Relaxed structures: P21/m HfTe3(001) on Fm-3m Mg2Sn(111)

4 cells of HfTe3(001) on 5 of Mg2Sn(111), with [010] along [1-21]; the film is strained by +5.0% and +0.9% in the plane and −1.8% along its normal. The learned potential PET-MAD placed the film on the substrate, for up to three pairs of terminations. DFT then relaxed up to 6 Å on each side of the interface, with the rest of the substrate held and the rest of the film rigid, and the same atoms of each slab alone.

The interface (16 Hf, 60 Mg, 30 Sn and 48 Te atoms), relaxed in r2SCAN+rVV10:
154
Lattice="0 8.2516 0 -11.9102 -4.1258 0 0 0 53.76" pbc="T T F"
Mg -9.526 -0.001 6.682
Mg -4.762 -0.001 6.682
Mg -11.908 4.125 6.682
Mg -7.144 4.125 6.682
Mg -2.38 4.125 6.682
Sn -9.528 -2.752 7.332
Sn -7.146 1.374 7.332
Sn -2.382 1.374 7.332
Sn -4.764 5.5 7.332
Sn 0 5.5 7.332
Mg -11.907 -1.377 8.421
Mg -7.143 -1.377 8.421
Mg -9.525 2.749 8.421
Mg -4.761 2.749 8.421
Mg -2.379 6.875 8.421
Mg -9.525 -2.752 10.305
Mg -11.907 1.374 10.305
Mg -7.143 1.374 10.305
Mg -2.379 1.374 10.305
Mg -4.761 5.5 10.305
Sn -7.146 -1.375 11.311
Sn -9.528 2.75 11.311
Sn -4.764 2.751 11.311
Sn 0 2.751 11.311
Sn -2.382 6.876 11.311
Mg -9.528 0 12.283
Mg -4.764 0 12.283
Mg 0 0 12.283
Mg -7.146 4.126 12.283
Mg -2.382 4.126 12.283
Mg -7.146 -1.375 14.228
Mg -9.528 2.75 14.228
Mg -4.764 2.751 14.228
Mg 0 2.751 14.228
Mg -2.382 6.876 14.228
Sn -9.528 0 15.2
Sn -4.764 0 15.2
Sn 0 0 15.2
Sn -7.146 4.126 15.2
Sn -2.382 4.126 15.2
Mg -9.528 -2.751 16.173
Mg -7.146 1.375 16.173
Mg -2.382 1.375 16.173
Mg -4.764 5.501 16.173
Mg 0 5.501 16.173
Mg -9.528 0 18.118
Mg -4.764 0 18.118
Mg 0 0 18.118
Mg -7.146 4.126 18.118
Mg -2.382 4.126 18.118
Sn -9.528 -2.751 19.09
Sn -7.146 1.375 19.09
Sn -2.382 1.375 19.09
Sn -4.764 5.501 19.09
Sn 0 5.501 19.09
Mg -7.146 -1.375 20.063
Mg -9.528 2.75 20.063
Mg -4.764 2.751 20.063
Mg 0 2.751 20.063
Mg -2.382 6.876 20.063
Mg -9.528 -2.751 22.008
Mg -7.146 1.375 22.008
Mg -2.382 1.375 22.008
Mg -4.764 5.501 22.008
Mg 0 5.501 22.008
Sn -7.146 -1.375 22.98
Sn -9.528 2.75 22.98
Sn -4.764 2.751 22.98
Sn 0 2.75 22.98
Sn -2.382 6.876 22.98
Mg -9.525 0.007 24.018
Mg -4.761 0.009 24.015
Mg -0.003 0.009 24.015
Mg -7.144 4.132 24.023
Mg -2.383 4.132 24.033
Mg -7.124 -1.4 25.949
Mg -9.524 2.727 25.948
Mg -4.752 2.744 25.955
Mg -0.009 2.736 25.951
Mg -2.389 6.851 25.956
Sn -9.513 -0.001 26.91
Sn -4.753 -0.008 26.894
Sn -0.022 -0.002 26.9
Sn -7.145 4.124 26.915
Sn -2.394 4.127 26.933
Mg -9.554 -2.736 27.847
Mg -11.894 1.403 27.886
Mg -7.112 1.407 27.899
Mg -2.392 1.43 27.979
Mg -4.796 5.571 28.045
Te -9.434 -2.457 30.686
Te -9.464 1.707 30.689
Te -6.437 1.67 30.701
Te -3.492 1.674 30.698
Te -0.453 1.702 30.691
Te -6.418 5.827 30.668
Te -3.482 5.816 30.679
Te -0.478 5.803 30.688
Hf -10.904 -0.367 32.295
Hf -4.957 -0.397 32.303
Hf -10.913 3.75 32.3
Hf -4.959 3.772 32.293
Te -7.939 -0.384 33.455
Te -1.983 -0.385 33.456
Te -7.937 3.75 33.456
Te -1.986 3.75 33.457
Te -10.901 -2.434 34.403
Te -10.918 1.685 34.407
Te -4.957 1.69 34.393
Te -4.955 5.809 34.409
Hf -7.936 -2.443 35.565
Hf -7.936 1.682 35.565
Hf -1.981 1.682 35.565
Hf -1.981 5.808 35.565
Te -6.522 -0.428 37.163
Te -9.317 -0.325 37.222
Te -3.362 -0.325 37.222
Te -6.522 3.698 37.163
Te -0.567 3.698 37.163
Te -9.317 3.801 37.222
Te -3.362 3.801 37.222
Te -0.567 7.824 37.163
Te -10.957 -2.479 40.518
Te -10.957 1.646 40.518
Te -5.002 1.646 40.518
Te -5.002 5.772 40.518
Te -7.784 -2.406 40.601
Te -7.784 1.719 40.601
Te -1.829 1.719 40.601
Te -1.829 5.845 40.601
Hf -6.37 -0.383 42.191
Hf -6.37 3.742 42.191
Hf -0.414 3.743 42.191
Hf -0.414 7.868 42.191
Te -9.36 -0.377 43.32
Te -3.405 -0.377 43.32
Te -9.36 3.748 43.32
Te -3.405 3.748 43.32
Te -6.374 1.682 44.317
Te -0.419 1.682 44.317
Te -6.374 5.808 44.317
Te -0.419 5.808 44.317
Hf -9.364 -2.443 45.446
Hf -9.364 1.683 45.446
Hf -3.409 1.683 45.446
Hf -3.409 5.809 45.446
Te -10.745 -0.365 47.088
Te -7.958 -0.393 47.063
Te -4.79 -0.365 47.088
Te -2.003 -0.393 47.063
Te -7.958 3.733 47.063
Te -2.003 3.733 47.063
Te -10.745 3.761 47.088
Te -4.79 3.761 47.088

The strained slab of P21/m HfTe3(001) alone (16 Hf and 48 Te atoms), relaxed in r2SCAN+rVV10:
64
Lattice="0 8.2516 0 -11.9102 -4.1258 0 0 0 30.24" pbc="T T F"
Te -9.537 -2.435 6.897
Te -9.537 1.691 6.897
Te -6.338 1.671 6.909
Te -3.582 1.69 6.895
Te -0.384 1.672 6.912
Te -6.338 5.797 6.909
Te -3.582 5.816 6.895
Te -0.384 5.798 6.911
Hf -10.91 -0.382 8.561
Hf -4.955 -0.382 8.559
Hf -10.91 3.744 8.561
Hf -4.955 3.743 8.559
Te -7.939 -0.384 9.684
Te -1.984 -0.384 9.684
Te -7.939 3.742 9.685
Te -1.984 3.742 9.684
Te -10.91 -2.444 10.675
Te -10.91 1.682 10.675
Te -4.955 1.681 10.673
Te -4.955 5.807 10.673
Hf -7.94 -2.449 11.805
Hf -7.94 1.677 11.805
Hf -1.984 1.677 11.805
Hf -1.984 5.803 11.805
Te -6.525 -0.433 13.403
Te -6.525 3.693 13.403
Te -0.57 3.693 13.403
Te -0.57 7.819 13.403
Te -9.32 -0.33 13.462
Te -3.365 -0.33 13.462
Te -9.32 3.796 13.462
Te -3.365 3.796 13.462
Te -10.961 -2.485 16.758
Te -7.787 -2.412 16.84
Te -10.961 1.641 16.758
Te -5.006 1.641 16.758
Te -7.787 1.714 16.84
Te -1.832 1.714 16.84
Te -5.006 5.767 16.758
Te -1.832 5.84 16.84
Hf -6.373 -0.389 18.43
Hf -6.373 3.737 18.43
Hf -0.418 3.737 18.43
Hf -0.418 7.863 18.43
Te -9.363 -0.383 19.559
Te -3.408 -0.383 19.559
Te -9.363 3.743 19.559
Te -3.408 3.743 19.559
Te -6.377 1.677 20.556
Te -0.422 1.677 20.556
Te -6.377 5.803 20.556
Te -0.422 5.803 20.556
Hf -9.368 -2.448 21.686
Hf -9.368 1.678 21.686
Hf -3.413 1.678 21.686
Hf -3.413 5.804 21.686
Te -10.748 -0.37 23.328
Te -7.961 -0.398 23.303
Te -4.793 -0.37 23.328
Te -2.006 -0.398 23.303
Te -7.961 3.728 23.303
Te -2.006 3.728 23.303
Te -10.748 3.756 23.328
Te -4.793 3.756 23.328
